Relaxed structures from a DFT study of a free-standing (110) film of 8 cation layers cut from polar orthorhombic (Pca21) Hf0.5Zr0.5O2; polar axis c, Hf and Zr in alternate planes, with 1 × (O replaced by 2 Cl) on each face per 37 Å² cell

They can include metastable forms, forms that only their symmetry keeps from distorting, and reference structures, such as a clean host or a free molecule. Many lattices were held, and may come from another functional. Learned potentials proposed many of the starting structures, and made any amorphous part.

A film (4 Cl, 8 Hf, 30 O and 8 Zr atoms), relaxed in r2SCAN+rVV10:
50
Lattice="5.0607 0 0 0 7.2744 0 0 0 31.3" pbc="T T F"
Cl 1.015 3.234 6.98
Cl 3.1 0.776 8.384
O 5.014 5.355 9.165
Zr 1.199 3.646 9.309
O 2.386 5.348 9.414
Hf 1.159 6.952 9.571
O 0.502 1.671 9.824
O 2.99 3.183 10.356
Hf 3.763 5.191 10.863
Zr 3.873 1.54 11.051
O 2.508 7.174 11.193
O 0.358 3.943 11.296
O 5.032 6.843 11.284
O 0.007 1.74 12.74
O 2.975 4.717 12.706
O 2.539 1.937 12.883
Zr 1.28 0.046 12.99
Hf 1.247 3.576 13.097
O 0.539 5.513 13.609
O 3.096 7.044 14.052
Hf 3.785 1.717 14.567
Zr 3.775 5.228 14.676
O 5.047 3.374 14.803
O 0.546 0.631 14.92
O 2.519 3.53 14.943
O 3.076 1.171 16.381
O 5.048 5.546 16.359
O 2.516 5.702 16.497
Zr 1.245 3.847 16.625
Hf 1.255 0.084 16.733
O 0.565 2.032 17.248
O 3.071 3.563 17.69
Hf 3.777 5.5 18.203
Zr 3.81 1.756 18.311
O 0.009 7.138 18.417
O 2.538 0.06 18.561
O 0.444 4.358 18.594
O 2.5 2.232 20.016
O 2.889 5.13 20.005
O 5.037 1.901 20.11
Zr 1.343 0.259 20.248
Hf 1.232 3.883 20.438
O 0.459 5.891 20.943
O 3.031 0.13 21.473
Hf 3.688 2.122 21.731
O 4.915 3.726 21.888
Zr 3.728 5.427 21.993
O 2.482 3.718 22.136
Cl 0.565 1.022 22.922
Cl 3.533 5.841 24.32
